Relaxed surfaces of IrOsTeS2Sb (P21)

Miller indices refer to the conventional cell with roughly a = 6.1 Å, b = 6.1 Å, c = 6.1 Å, beta = 89.0°. A slab's termination, or an adsorbate's site, needn't be the most stable one. Unless it was free, the lattice is the bulk crystal's, which may come from another functional.

A (001) slab (4 Ir, 4 Os, 8 S, 4 Sb and 4 Te atoms), relaxed in r2SCAN+rVV10:
24
Lattice="6.0455 0 0 0 6.0463 0 0 0 24.9341" pbc="T T F"
Te 2.23 3.848 7.127
S 5.288 5.341 7.322
Ir 3.171 0.078 7.96
Os 6.005 3.222 8.183
Sb 0.774 0.787 8.623
S 3.79 2.322 8.612
S 0.781 3.687 10.197
Sb 3.82 5.23 10.239
Os 2.947 2.891 10.844
Ir 0.133 5.913 11.009
S 2.359 0.649 11.631
Te 5.319 2.219 11.708
Te 2.297 3.653 13.226
S 5.382 5.223 13.303
Ir 3.156 6.005 13.925
Os 5.97 2.981 14.09
Sb 0.797 0.641 14.695
S 3.804 2.184 14.737
S 0.767 3.55 16.322
Sb 3.797 5.085 16.311
Os 2.982 2.649 16.751
Ir 0.148 5.793 16.974
S 2.265 0.531 17.612
Te 5.253 2.024 17.807

A (100) slab (4 Ir, 4 Os, 8 S, 4 Sb and 4 Te atoms), relaxed in r2SCAN+rVV10 with the first 12 atoms held:
24
Lattice="6.0455 0 0 0 6.0455 0 0 0 24.9413" pbc="T T F"
Te 2.295 0.888 10.229
S 0.749 3.922 10.259
Os 5.984 1.733 10.886
Os 2.962 4.575 11.049
S 3.772 2.386 11.676
Te 5.318 5.419 11.706
Sb 0.771 2.425 13.236
S 2.352 5.387 13.279
Ir 3.134 1.611 13.9
Ir 0.111 4.784 14.08
S 5.375 1.008 14.702
Sb 3.794 3.97 14.745
Sb 0.876 2.454 7.12
S 2.391 5.419 7.295
Ir 3.136 1.499 7.981
Ir 0.265 4.706 8.224
S 5.432 0.933 8.567
Sb 3.854 3.906 8.654
Te 2.246 0.939 16.321
S 0.716 3.981 16.328
Os 5.876 1.781 16.78
Os 2.94 4.6 17.001
S 3.758 2.511 17.586
Te 5.236 5.534 17.82

A (010) slab (4 Ir, 4 Os, 8 S, 4 Sb and 4 Te atoms), relaxed in r2SCAN+rVV10 with the first 12 atoms held:
24
Lattice="6.0455 0 0 0.0874 6.0457 0 0 0 24.9473" pbc="T T F"
Te 0.801 2.285 10.213
S 5.3 5.334 10.27
Os 4.487 3.104 10.879
Ir 1.524 5.956 11.052
Sb 3.795 0.755 11.712
S 2.298 3.731 11.69
Te 5.332 3.761 13.236
S 0.833 0.711 13.293
Os 1.645 2.942 13.902
Ir 4.609 0.09 14.075
S 3.835 2.315 14.712
Sb 2.338 5.291 14.735
Te 5.452 3.807 7.132
S 0.884 0.739 7.283
Os 1.666 2.848 7.974
Ir 4.756 0.057 8.175
S 3.881 2.277 8.646
Sb 2.396 5.261 8.656
Te 0.744 2.305 16.315
S 5.258 5.353 16.4
Os 4.368 3.107 16.725
Ir 1.517 5.961 16.999
S 2.307 3.866 17.572
Sb 3.726 0.852 17.852

A (102) slab (8 Ir, 8 Os, 16 S, 8 Sb and 8 Te atoms), relaxed in r2SCAN+rVV10:
48
Lattice="6.0455 0 0 0 13.4412 0 0 0 26.0202" pbc="T T F"
S 5.169 7.59 7.331
S 3.272 10.934 7.399
Ir 3.14 8.703 7.623
Sb 0.616 9.68 7.749
Te 2.206 6.257 7.854
Os 2.981 12.407 9.012
Os 6.009 6.277 9.092
Te 5.52 12.466 9.68
S 3.8 5.661 9.908
Sb 3.87 8.98 10.027
S 5.339 2.418 10.071
Ir 3.228 3.398 10.309
Ir 0.191 9.956 10.339
Te 2.32 0.973 10.587
Sb 0.808 4.305 10.595
S 2.431 10.948 10.605
S 0.815 7.609 10.669
Os 2.977 7.183 11.612
Os 6.007 0.754 11.694
S 3.816 0.29 12.624
Te 5.353 6.988 12.665
S 5.41 10.409 12.67
Sb 3.847 3.617 12.778
Ir 3.188 11.379 12.888
Ir 0.166 4.583 13.133
Sb 0.824 12.346 13.242
S 0.793 2.231 13.396
S 2.387 5.553 13.351
Te 2.33 8.975 13.355
Os 2.985 1.767 14.326
Os 6 8.78 14.408
Te 5.343 1.548 15.434
S 5.453 5.014 15.415
S 3.838 8.353 15.351
Sb 3.831 11.657 15.425
Ir 3.213 6.007 15.682
Ir 0.205 12.564 15.711
S 2.316 0.103 15.949
Sb 0.848 6.983 15.993
S 0.778 10.301 16.112
Te 2.497 3.497 16.34
Os 2.986 9.686 16.928
Os 6.004 3.555 17.008
Te 5.229 9.705 18.167
Sb 3.639 6.282 18.271
Ir 0.118 7.259 18.397
S 0.249 5.028 18.622
S 2.146 8.372 18.689
